Relaxed structures from a DFT study of Co at the coincidence interface of Cu(111) with O-terminated α-quartz SiO2(0001)

They can include metastable forms and reference structures, such as a clean host or a free molecule. Learned potentials proposed many of the starting structures, and made any amorphous part.

A slab (CoCu87O36Si15, net moment 2.1 μB), relaxed in r2SCAN with the first 21 atoms held:
139
Lattice="7.585 4.3792 0 -7.585 4.3792 0 0 0 38.24" pbc="T T F"
Si -5.202 5.273 15.037
Si -0.145 5.273 15.037
Si 4.911 5.273 15.037
O -5.682 3.957 15.834
O -0.626 3.957 15.834
O 4.431 3.957 15.834
O -2.486 2.061 16.173
O 2.571 2.061 16.173
O 0.042 6.44 16.173
Cu -2.304 3.803 17.198
Cu 2.752 3.803 17.198
Cu 0.224 8.182 17.198
Cu -1.096 1.52 17.548
Cu -3.625 5.899 17.548
Cu 1.432 5.899 17.548
Cu 1.357 1.556 17.64
Cu -4.838 3.718 17.564
Cu 0.218 3.717 17.564
Cu 5.275 3.717 17.564
Cu -1.172 5.935 17.64
Cu 3.885 5.936 17.64
O -0.53 1.848 6.504
O -3.057 6.224 6.502
O 2 6.224 6.502
O -0.76 3.025 7.582
O 4.298 3.023 7.577
O 1.773 7.402 7.579
Si -0.222 1.568 8.068
Si -2.749 5.947 8.066
Si 2.308 5.945 8.066
O 1.271 1.401 8.598
O -1.257 5.78 8.598
O 3.8 5.778 8.598
O -3.754 5.07 8.973
O 1.302 5.069 8.973
O 6.359 5.07 8.974
Si -5.203 5.305 9.663
Si -0.146 5.304 9.663
Si 4.911 5.304 9.664
O -5.662 3.916 10.354
O -0.605 3.916 10.355
O 4.453 3.915 10.356
O -2.517 2.097 10.774
O 2.54 2.097 10.774
O 0.012 6.475 10.774
Si -1.569 3.214 11.454
Si 3.488 3.214 11.454
Si 0.959 7.593 11.453
O -2.507 4.338 12.132
O 2.549 4.338 12.132
O 0.021 8.717 12.132
O -0.623 2.503 12.556
O -3.152 6.882 12.557
O 1.905 6.882 12.556
Si -0.14 1.124 13.243
Si -2.668 5.503 13.243
Si 2.389 5.503 13.242
O 1.289 1.38 13.95
O -1.239 5.76 13.95
O 3.817 5.76 13.95
O -3.767 5.026 14.327
O 1.29 5.027 14.327
O 6.346 5.026 14.327
Cu 0.136 0.809 19.529
Cu -1.119 3.027 19.549
Cu -2.392 5.188 19.531
Cu 2.664 5.188 19.53
Cu 1.408 7.407 19.549
Cu -3.621 3.045 19.563
Cu 1.435 3.045 19.563
Cu 3.939 3.025 19.552
Cu -4.9 5.2 19.615
Cu 0.157 5.198 19.616
Cu 5.212 5.199 19.614
Cu -1.093 7.424 19.564
Cu -2.378 2.299 21.626
Cu 0.15 2.293 21.619
Cu 2.68 2.3 21.629
Cu -6.181 4.484 21.627
Cu -3.635 4.485 21.648
Cu -1.123 4.482 21.631
Cu 3.931 4.482 21.63
Cu 6.477 4.486 21.646
Cu -2.377 6.669 21.621
Cu 0.151 6.676 21.626
Cu 2.676 6.671 21.616
Cu 1.423 4.484 21.652
Cu -1.113 1.572 23.697
Cu 1.419 1.569 23.69
Cu -4.908 3.758 23.687
Cu -2.373 3.755 23.703
Cu 0.152 3.756 23.696
Cu 2.685 3.753 23.713
Cu 5.207 3.754 23.687
Cu -3.638 5.948 23.702
Cu -1.107 5.942 23.697
Cu 1.415 5.949 23.701
Cu 3.941 5.947 23.686
Cu 0.154 8.134 23.696
Cu 0.155 0.842 25.75
Cu -3.645 3.028 25.747
Cu 5.2 5.218 25.748
Cu -1.109 3.03 25.769
Cu 1.419 3.026 25.768
Cu 3.949 3.023 25.773
Cu -4.907 5.221 25.763
Cu -2.369 5.214 25.766
Cu 0.155 5.213 25.779
Cu 2.679 5.218 25.766
Cu -1.11 7.404 25.751
Cu 1.413 7.409 25.76
Cu -2.38 2.31 27.815
Cu 0.172 2.302 27.824
Cu -6.171 4.497 27.823
Cu -3.635 4.489 27.807
Cu -1.109 4.486 27.849
Cu 1.428 4.491 27.839
Cu 3.95 4.481 27.826
Cu 6.467 4.495 27.785
Cu -2.362 6.677 27.823
Cu 0.156 6.675 27.835
Cu 2.688 6.675 27.817
Cu 2.679 2.301 27.853
Cu -1.097 1.63 29.817
Cu -4.901 3.744 29.816
Cu 0.104 8.122 29.831
Cu 5.196 3.737 29.883
Cu -2.365 3.771 29.919
Cu 0.162 3.774 29.879
Cu 2.676 3.779 29.915
Cu -1.127 5.937 29.921
Cu 1.409 5.936 29.911
Cu 4.009 5.898 29.885
Cu -3.635 5.986 29.866
Cu 1.411 1.584 29.968
Co 6.517 4.661 31.743
Cu -6.224 4.26 31.803
Cu -3.795 4.544 31.768
Cu 2.812 6.693 31.77

A slab (CoCu86O36Si15, net moment 2.1 μB), relaxed in r2SCAN with the first 21 atoms held:
138
Lattice="7.585 4.3792 0 -7.585 4.3792 0 0 0 38.24" pbc="T T F"
Si -5.202 5.273 15.037
Si -0.145 5.273 15.037
Si 4.911 5.273 15.037
O -5.682 3.957 15.834
O -0.626 3.957 15.834
O 4.431 3.957 15.834
O -2.486 2.061 16.173
O 2.571 2.061 16.173
O 0.042 6.44 16.173
Cu -2.304 3.803 17.198
Cu 2.752 3.803 17.198
Cu 0.224 8.182 17.198
Cu -1.096 1.52 17.548
Cu -3.625 5.899 17.548
Cu 1.432 5.899 17.548
Cu 1.357 1.556 17.64
Cu -4.838 3.718 17.564
Cu 0.218 3.717 17.564
Cu 5.275 3.717 17.564
Cu -1.172 5.935 17.64
Cu 3.885 5.936 17.64
O -0.531 1.848 6.507
O -3.059 6.227 6.505
O 2.003 6.221 6.501
O -0.76 3.025 7.585
O 4.296 3.025 7.582
O 1.773 7.402 7.576
Si -0.222 1.568 8.07
Si -2.75 5.947 8.068
Si 2.308 5.946 8.066
O 1.271 1.399 8.6
O -1.258 5.781 8.599
O 3.799 5.78 8.6
O -3.754 5.07 8.975
O 1.302 5.071 8.973
O 6.359 5.069 8.976
Si -5.203 5.304 9.665
Si -0.146 5.305 9.664
Si 4.91 5.304 9.665
O -5.66 3.915 10.356
O -0.605 3.917 10.356
O 4.451 3.916 10.357
O -2.516 2.097 10.775
O 2.539 2.096 10.775
O 0.011 6.476 10.774
Si -1.569 3.214 11.455
Si 3.487 3.214 11.455
Si 0.959 7.593 11.454
O -2.507 4.339 12.133
O 2.548 4.338 12.133
O 0.021 8.718 12.131
O -0.623 2.504 12.557
O -3.153 6.882 12.558
O 1.904 6.882 12.558
Si -0.14 1.124 13.243
Si -2.668 5.503 13.244
Si 2.389 5.503 13.244
O 1.289 1.38 13.95
O -1.238 5.76 13.949
O 3.817 5.76 13.95
O -3.766 5.026 14.328
O 1.29 5.026 14.329
O 6.346 5.026 14.326
Cu 0.137 0.809 19.529
Cu -2.39 5.188 19.531
Cu 2.666 5.188 19.529
Cu 1.41 7.406 19.55
Cu -3.618 3.045 19.562
Cu -1.117 3.027 19.55
Cu 1.437 3.044 19.562
Cu 3.94 3.025 19.551
Cu -4.899 5.2 19.615
Cu 0.159 5.199 19.616
Cu 5.213 5.198 19.614
Cu -1.091 7.425 19.562
Cu -2.374 2.297 21.628
Cu 0.152 2.291 21.62
Cu 2.682 2.298 21.628
Cu -6.179 4.483 21.627
Cu -3.631 4.484 21.646
Cu -1.12 4.483 21.631
Cu 3.935 4.481 21.631
Cu -2.373 6.671 21.619
Cu 0.153 6.677 21.627
Cu 2.682 6.67 21.614
Cu 1.427 4.482 21.65
Cu 6.48 4.486 21.65
Cu -1.11 1.571 23.703
Cu 1.42 1.566 23.692
Cu -4.902 3.755 23.684
Cu -2.368 3.755 23.702
Cu 0.156 3.755 23.692
Cu 2.687 3.75 23.711
Cu 5.211 3.754 23.692
Cu -3.634 5.948 23.694
Cu -1.105 5.946 23.699
Cu 1.421 5.948 23.693
Cu 3.949 5.944 23.69
Cu 0.158 8.134 23.702
Cu -3.633 3.025 25.749
Cu 0.155 0.84 25.764
Cu -1.105 3.031 25.77
Cu 1.42 3.022 25.766
Cu 3.953 3.022 25.77
Cu -4.898 5.218 25.751
Cu -2.366 5.219 25.764
Cu 0.162 5.216 25.766
Cu 2.686 5.213 25.76
Cu 5.21 5.216 25.764
Cu -1.106 7.41 25.764
Cu 1.422 7.405 25.755
Cu -2.36 2.301 27.829
Cu 0.161 2.301 27.832
Cu 2.69 2.301 27.837
Cu -6.159 4.491 27.808
Cu -3.627 4.489 27.807
Cu -1.099 4.493 27.832
Cu 1.43 4.485 27.828
Cu 3.954 4.483 27.825
Cu 6.481 4.493 27.83
Cu -2.36 6.679 27.827
Cu 0.159 6.679 27.83
Cu 2.692 6.674 27.803
Cu -4.894 3.75 29.805
Cu -1.076 1.556 29.904
Cu 1.423 1.604 29.887
Cu -2.33 3.741 29.892
Cu 0.163 3.755 29.875
Cu 2.691 3.791 29.916
Cu 5.219 3.754 29.873
Cu -1.127 5.933 29.905
Cu 1.387 5.926 29.876
Cu 3.999 5.919 29.866
Cu -3.625 5.988 29.875
Cu 0.125 8.123 29.886
Cu -6.118 4.449 31.756
Cu -3.679 4.477 31.753
Co 2.717 6.692 31.762

A slab (CoCu86O36Si15, net moment 2 μB), relaxed in r2SCAN with the first 21 atoms held:
138
Lattice="7.585 4.3792 0 -7.585 4.3792 0 0 0 38.24" pbc="T T F"
Si -5.202 5.273 15.037
Si -0.145 5.273 15.037
Si 4.911 5.273 15.037
O -5.682 3.957 15.834
O -0.626 3.957 15.834
O 4.431 3.957 15.834
O -2.486 2.061 16.173
O 2.571 2.061 16.173
O 0.042 6.44 16.173
Cu -2.304 3.803 17.198
Cu 2.752 3.803 17.198
Cu 0.224 8.182 17.198
Cu -1.096 1.52 17.548
Cu -3.625 5.899 17.548
Cu 1.432 5.899 17.548
Cu 1.357 1.556 17.64
Cu -4.838 3.718 17.564
Cu 0.218 3.717 17.564
Cu 5.275 3.717 17.564
Cu -1.172 5.935 17.64
Cu 3.885 5.936 17.64
O -0.531 1.848 6.506
O -3.059 6.225 6.503
O 2.003 6.222 6.501
O -0.76 3.024 7.584
O 4.296 3.024 7.58
O 1.772 7.402 7.576
Si -0.222 1.567 8.069
Si -2.751 5.947 8.067
Si 2.308 5.946 8.066
O 1.27 1.398 8.599
O -1.258 5.781 8.598
O 3.799 5.78 8.599
O -3.754 5.069 8.974
O 1.301 5.071 8.973
O 6.358 5.068 8.975
Si -5.203 5.303 9.664
Si -0.147 5.305 9.663
Si 4.91 5.304 9.664
O -5.661 3.914 10.356
O -0.606 3.917 10.355
O 4.45 3.915 10.356
O -2.516 2.096 10.774
O 2.539 2.096 10.774
O 0.01 6.476 10.773
Si -1.569 3.214 11.454
Si 3.487 3.213 11.454
Si 0.959 7.592 11.454
O -2.508 4.337 12.133
O 2.549 4.337 12.133
O 0.021 8.718 12.131
O -0.622 2.503 12.556
O -3.152 6.881 12.556
O 1.903 6.881 12.556
Si -0.139 1.124 13.243
Si -2.667 5.503 13.243
Si 2.389 5.503 13.243
O 1.289 1.38 13.95
O -1.238 5.76 13.949
O 3.817 5.76 13.949
O -3.767 5.027 14.328
O 1.29 5.026 14.329
O 6.346 5.027 14.326
Cu 0.137 0.809 19.529
Cu -1.118 3.028 19.55
Cu -2.39 5.188 19.531
Cu 2.666 5.187 19.529
Cu 1.41 7.406 19.55
Cu -3.618 3.045 19.562
Cu 1.437 3.045 19.562
Cu 3.94 3.025 19.551
Cu -4.899 5.201 19.614
Cu 0.159 5.199 19.615
Cu 5.213 5.198 19.614
Cu -1.091 7.425 19.563
Cu -2.374 2.298 21.628
Cu 0.152 2.292 21.619
Cu 2.682 2.299 21.628
Cu -6.179 4.483 21.626
Cu -3.632 4.485 21.645
Cu -1.12 4.484 21.631
Cu 1.426 4.483 21.65
Cu 3.935 4.482 21.632
Cu 6.48 4.487 21.65
Cu -2.373 6.671 21.619
Cu 0.153 6.678 21.627
Cu 2.682 6.67 21.614
Cu -1.11 1.571 23.703
Cu 1.419 1.567 23.69
Cu -4.902 3.756 23.683
Cu -2.369 3.756 23.7
Cu 0.154 3.756 23.693
Cu 2.687 3.752 23.71
Cu 5.211 3.755 23.692
Cu -3.634 5.949 23.694
Cu -1.106 5.947 23.698
Cu 1.422 5.949 23.693
Cu 3.949 5.944 23.692
Cu 0.158 8.134 23.701
Cu -3.633 3.027 25.748
Cu -4.899 5.219 25.748
Cu 0.155 0.841 25.763
Cu -1.108 3.032 25.769
Cu 1.42 3.024 25.763
Cu 3.953 3.025 25.769
Cu -2.366 5.22 25.764
Cu 0.162 5.218 25.765
Cu 2.686 5.214 25.764
Cu 5.211 5.217 25.765
Cu -1.105 7.41 25.765
Cu 1.422 7.406 25.753
Cu -2.365 2.299 27.833
Cu 0.158 2.304 27.832
Cu 2.691 2.302 27.833
Cu -6.16 4.489 27.805
Cu -3.63 4.492 27.803
Cu -1.097 4.495 27.831
Cu 1.427 4.483 27.83
Cu 3.955 4.488 27.828
Cu 6.482 4.491 27.827
Cu -2.363 6.681 27.827
Cu 0.161 6.681 27.834
Cu 2.694 6.679 27.805
Cu -4.895 3.762 29.806
Cu -1.089 1.554 29.904
Cu 1.422 1.611 29.872
Cu -2.332 3.742 29.872
Co 0.162 3.761 29.911
Cu 2.699 3.781 29.904
Cu 5.218 3.76 29.872
Cu -1.124 5.947 29.904
Cu 1.396 5.93 29.872
Cu 3.978 5.923 29.89
Cu -3.621 5.984 29.887
Cu 0.129 8.133 29.893
Cu -3.651 4.443 31.748
Cu -6.092 4.505 31.748
Cu 2.661 6.736 31.747

A slab (CoCu86O36Si15, net moment 2 μB), relaxed in r2SCAN with the first 21 atoms held:
138
Lattice="7.585 4.3792 0 -7.585 4.3792 0 0 0 38.24" pbc="T T F"
Si -5.202 5.273 15.037
Si -0.145 5.273 15.037
Si 4.911 5.273 15.037
O -5.682 3.957 15.834
O -0.626 3.957 15.834
O 4.431 3.957 15.834
O -2.486 2.061 16.173
O 2.571 2.061 16.173
O 0.042 6.44 16.173
Cu -2.304 3.803 17.198
Cu 2.752 3.803 17.198
Cu 0.224 8.182 17.198
Cu -1.096 1.52 17.548
Cu -3.625 5.899 17.548
Cu 1.432 5.899 17.548
Cu 1.357 1.556 17.64
Cu -4.838 3.718 17.564
Cu 0.218 3.717 17.564
Cu 5.275 3.717 17.564
Cu -1.172 5.935 17.64
Cu 3.885 5.936 17.64
O -0.53 1.847 6.506
O -3.059 6.226 6.505
O 2.003 6.222 6.501
O -0.758 3.025 7.584
O 4.297 3.025 7.582
O 1.772 7.402 7.576
Si -0.221 1.567 8.069
Si -2.75 5.947 8.068
Si 2.308 5.946 8.066
O 1.271 1.398 8.599
O -1.258 5.781 8.599
O 3.799 5.779 8.6
O -3.754 5.069 8.975
O 1.302 5.07 8.973
O 6.359 5.069 8.976
Si -5.202 5.304 9.665
Si -0.146 5.305 9.664
Si 4.91 5.304 9.665
O -5.66 3.915 10.356
O -0.605 3.916 10.356
O 4.451 3.916 10.357
O -2.517 2.097 10.775
O 2.539 2.096 10.775
O 0.012 6.476 10.774
Si -1.569 3.214 11.454
Si 3.487 3.214 11.455
Si 0.959 7.593 11.454
O -2.507 4.339 12.132
O 2.548 4.338 12.132
O 0.021 8.718 12.131
O -0.623 2.504 12.557
O -3.153 6.882 12.558
O 1.904 6.882 12.558
Si -0.14 1.124 13.243
Si -2.668 5.504 13.244
Si 2.389 5.503 13.243
O 1.289 1.38 13.95
O -1.239 5.76 13.949
O 3.818 5.76 13.949
O -3.767 5.026 14.328
O 1.29 5.026 14.328
O 6.346 5.026 14.327
Cu 0.137 0.809 19.53
Cu -1.118 3.028 19.55
Cu -2.39 5.189 19.531
Cu 2.666 5.188 19.53
Cu 1.41 7.406 19.55
Cu -3.618 3.045 19.562
Cu 1.436 3.045 19.562
Cu 3.941 3.026 19.551
Cu -4.899 5.201 19.614
Cu 0.159 5.2 19.616
Cu 5.214 5.199 19.614
Cu -1.09 7.425 19.562
Cu -2.374 2.299 21.628
Cu 0.152 2.293 21.619
Cu 2.682 2.3 21.628
Cu -6.179 4.484 21.627
Cu -3.632 4.486 21.645
Cu -1.12 4.485 21.631
Cu 3.935 4.482 21.631
Cu -2.372 6.671 21.619
Cu 0.153 6.678 21.628
Cu 2.682 6.671 21.615
Cu 1.426 4.484 21.651
Cu 6.48 4.487 21.651
Cu -1.11 1.572 23.703
Cu 1.419 1.568 23.69
Cu -4.903 3.756 23.684
Cu -2.369 3.757 23.7
Cu 0.154 3.757 23.692
Cu 2.688 3.752 23.711
Cu 5.212 3.755 23.693
Cu -3.634 5.95 23.693
Cu -1.104 5.948 23.7
Cu 1.422 5.95 23.695
Cu 3.949 5.945 23.69
Cu 0.159 8.135 23.702
Cu -3.634 3.027 25.747
Cu -4.899 5.22 25.747
Cu 0.156 0.842 25.762
Cu -1.107 3.035 25.77
Cu 1.419 3.027 25.763
Cu 3.955 3.025 25.77
Cu -2.366 5.221 25.762
Cu 0.163 5.219 25.769
Cu 2.687 5.215 25.762
Cu 5.212 5.217 25.764
Cu -1.103 7.412 25.768
Cu 1.421 7.406 25.759
Cu -2.365 2.297 27.828
Cu 0.158 2.303 27.826
Cu 2.687 2.305 27.827
Cu -6.158 4.494 27.806
Cu -3.626 4.493 27.801
Cu -1.098 4.499 27.835
Cu 1.429 4.489 27.831
Cu 3.954 4.486 27.826
Cu 6.483 4.494 27.83
Cu -2.356 6.68 27.835
Cu 0.16 6.68 27.849
Cu 2.694 6.679 27.806
Cu -4.894 3.763 29.804
Cu -1.081 1.564 29.905
Cu 1.415 1.614 29.877
Cu -2.334 3.735 29.872
Cu 0.167 3.759 29.875
Cu 2.693 3.784 29.907
Cu 5.219 3.766 29.875
Cu 1.409 5.926 29.891
Cu 3.985 5.92 29.877
Cu -3.638 5.993 29.867
Cu 0.13 8.138 29.892
Co -1.126 5.937 29.958
Cu -6.083 4.487 31.748
Cu -3.635 4.494 31.737
Cu 2.723 6.753 31.748

A slab (CoCu86O36Si15, net moment 2 μB), relaxed in r2SCAN with the first 21 atoms held:
138
Lattice="7.585 4.3792 0 -7.585 4.3792 0 0 0 38.24" pbc="T T F"
Si -5.202 5.273 15.037
Si -0.145 5.273 15.037
Si 4.911 5.273 15.037
O -5.682 3.957 15.834
O -0.626 3.957 15.834
O 4.431 3.957 15.834
O -2.486 2.061 16.173
O 2.571 2.061 16.173
O 0.042 6.44 16.173
Cu -2.304 3.803 17.198
Cu 2.752 3.803 17.198
Cu 0.224 8.182 17.198
Cu -1.096 1.52 17.548
Cu -3.625 5.899 17.548
Cu 1.432 5.899 17.548
Cu 1.357 1.556 17.64
Cu -4.838 3.718 17.564
Cu 0.218 3.717 17.564
Cu 5.275 3.717 17.564
Cu -1.172 5.935 17.64
Cu 3.885 5.936 17.64
O -0.53 1.845 6.505
O -3.062 6.225 6.503
O 2.004 6.221 6.5
O -0.758 3.022 7.584
O 4.295 3.024 7.581
O 1.773 7.402 7.573
Si -0.221 1.565 8.069
Si -2.751 5.946 8.067
Si 2.309 5.947 8.065
O 1.271 1.395 8.598
O -1.258 5.78 8.595
O 3.8 5.781 8.599
O -3.754 5.068 8.974
O 1.302 5.073 8.972
O 6.359 5.066 8.974
Si -5.202 5.302 9.664
Si -0.147 5.306 9.662
Si 4.911 5.304 9.664
O -5.659 3.913 10.356
O -0.605 3.918 10.355
O 4.449 3.916 10.355
O -2.514 2.096 10.774
O 2.539 2.095 10.773
O 0.008 6.478 10.771
Si -1.568 3.214 11.454
Si 3.487 3.213 11.454
Si 0.958 7.592 11.453
O -2.507 4.337 12.133
O 2.548 4.335 12.134
O 0.022 8.718 12.131
O -0.621 2.504 12.555
O -3.151 6.881 12.555
O 1.902 6.879 12.556
Si -0.139 1.124 13.242
Si -2.667 5.503 13.243
Si 2.389 5.502 13.243
O 1.289 1.38 13.95
O -1.238 5.76 13.949
O 3.817 5.76 13.949
O -3.767 5.027 14.328
O 1.291 5.026 14.329
O 6.345 5.027 14.325
Cu 0.137 0.809 19.53
Cu -2.39 5.188 19.531
Cu 2.666 5.187 19.529
Cu 1.41 7.406 19.55
Cu -3.618 3.045 19.562
Cu -1.118 3.028 19.55
Cu 1.436 3.045 19.562
Cu 3.94 3.025 19.551
Cu -4.899 5.201 19.614
Cu 0.159 5.199 19.616
Cu 5.213 5.199 19.614
Cu -1.09 7.425 19.562
Cu -2.374 2.298 21.628
Cu 0.152 2.292 21.621
Cu 2.682 2.3 21.628
Cu -6.178 4.484 21.627
Cu -3.632 4.484 21.645
Cu -1.121 4.483 21.631
Cu 3.934 4.482 21.631
Cu 6.48 4.487 21.649
Cu -2.373 6.671 21.618
Cu 0.153 6.677 21.627
Cu 2.681 6.671 21.615
Cu 1.425 4.483 21.651
Cu -1.11 1.571 23.703
Cu 1.421 1.569 23.693
Cu -4.902 3.755 23.685
Cu -2.369 3.754 23.702
Cu 0.154 3.756 23.694
Cu 2.685 3.752 23.711
Cu 5.21 3.755 23.69
Cu -3.634 5.947 23.691
Cu -1.105 5.946 23.699
Cu 1.419 5.949 23.695
Cu 3.947 5.944 23.69
Cu 0.159 8.136 23.698
Cu 0.157 0.843 25.762
Cu -3.634 3.026 25.751
Cu -1.104 3.029 25.772
Cu 1.417 3.027 25.771
Cu 3.952 3.02 25.762
Cu -4.897 5.219 25.752
Cu -2.366 5.216 25.761
Cu 0.16 5.216 25.771
Cu 2.682 5.216 25.762
Cu 5.208 5.218 25.761
Cu -1.103 7.412 25.759
Cu 1.42 7.407 25.755
Cu -2.36 2.306 27.836
Cu 0.162 2.298 27.844
Cu 2.68 2.303 27.832
Cu -6.16 4.495 27.805
Cu -3.623 4.491 27.812
Cu -1.106 4.485 27.84
Cu 1.427 4.496 27.84
Cu 3.949 4.473 27.808
Cu 6.475 4.499 27.817
Cu -2.353 6.679 27.812
Cu 0.164 6.674 27.834
Cu 2.69 6.681 27.808
Cu -4.905 3.77 29.808
Cu 3.983 5.895 29.831
Cu -3.618 6.012 29.843
Cu 0.106 8.126 29.847
Cu -1.084 1.559 29.92
Cu 1.42 1.598 29.921
Cu 0.154 3.763 29.877
Cu 2.678 3.782 29.901
Cu 5.214 3.76 29.863
Cu -1.125 5.94 29.902
Cu 1.407 5.944 29.928
Co -2.375 3.744 29.954
Cu -6.182 4.354 31.745
Cu 2.867 6.766 31.74
Cu -3.758 4.625 31.773
